Relaxed crystal structures

Pb3(PO4)2 (C2/c), relaxed in r2SCAN:
{"group": "C2/c", "cell": {"a": 13.809, "b": 5.854, "c": 9.382, "beta": 101.74}, "sites": [["Pb", "4e", 0, 0.3029, 0.25], ["Pb", "8f", 0.3187, 0.3241, 0.3485], ["P", "8f", 0.5998, 0.2519, 0.444], ["O", "8f", 0.6445, 0.0416, 0.3827], ["O", "8f", 0.629, 0.4691, 0.3667], ["O", "8f", 0.6413, 0.2817, 0.6097], ["O", "8f", 0.4869, 0.225, 0.4197]]}

BiPO4 (Pbcn), relaxed in r2SCAN:
{"group": "Pbcn", "cell": {"a": 4.681, "b": 12.04, "c": 5.213}, "sites": [["Bi", "4c", 0, 0.1248, 0.25], ["P", "4c", 0, 0.387, 0.25], ["O", "8d", 0.2363, 0.4562, 0.1181], ["O", "8d", 0.1372, 0.31, 0.4527]]}

BiPO4 (Cmcm), relaxed in r2SCAN:
{"group": "Cmcm", "cell": {"a": 5.429, "b": 8.181, "c": 7.714}, "sites": [["Bi", "4a", 0, 0, 0], ["P", "4c", 0, 0.3689, 0.25], ["O", "8f", 0, 0.2734, 0.0806], ["O", "8g", 0.2356, 0.4789, 0.25]]}

BiPO4 (C2221), relaxed in r2SCAN:
{"group": "C222_1", "cell": {"a": 5.266, "b": 8.344, "c": 7.769}, "sites": [["Bi", "4a", -0.0177, 0, 0], ["P", "4b", 0, 0.3538, 0.25], ["O", "8c", 0.074, 0.2588, 0.0902], ["O", "8c", 0.2313, 0.4641, 0.2914]]}

Pb2BiO2(PO4) (Pnma), relaxed in r2SCAN:
{"group": "Pnma", "cell": {"a": 5.825, "b": 9.435, "c": 11.868}, "sites": [["Bi", "4c", 0.2247, 0.25, 0.3439], ["Pb", "8d", 0.6974, 0.5522, 0.3528], ["P", "4c", 0.2435, 0.75, 0.4515], ["O", "8d", 0.9869, 0.3989, 0.2676], ["O", "8d", 0.3595, 0.6165, 0.5018], ["O", "4c", 0.2832, 0.75, 0.3237], ["O", "4c", 0.9847, 0.75, 0.4809]]}
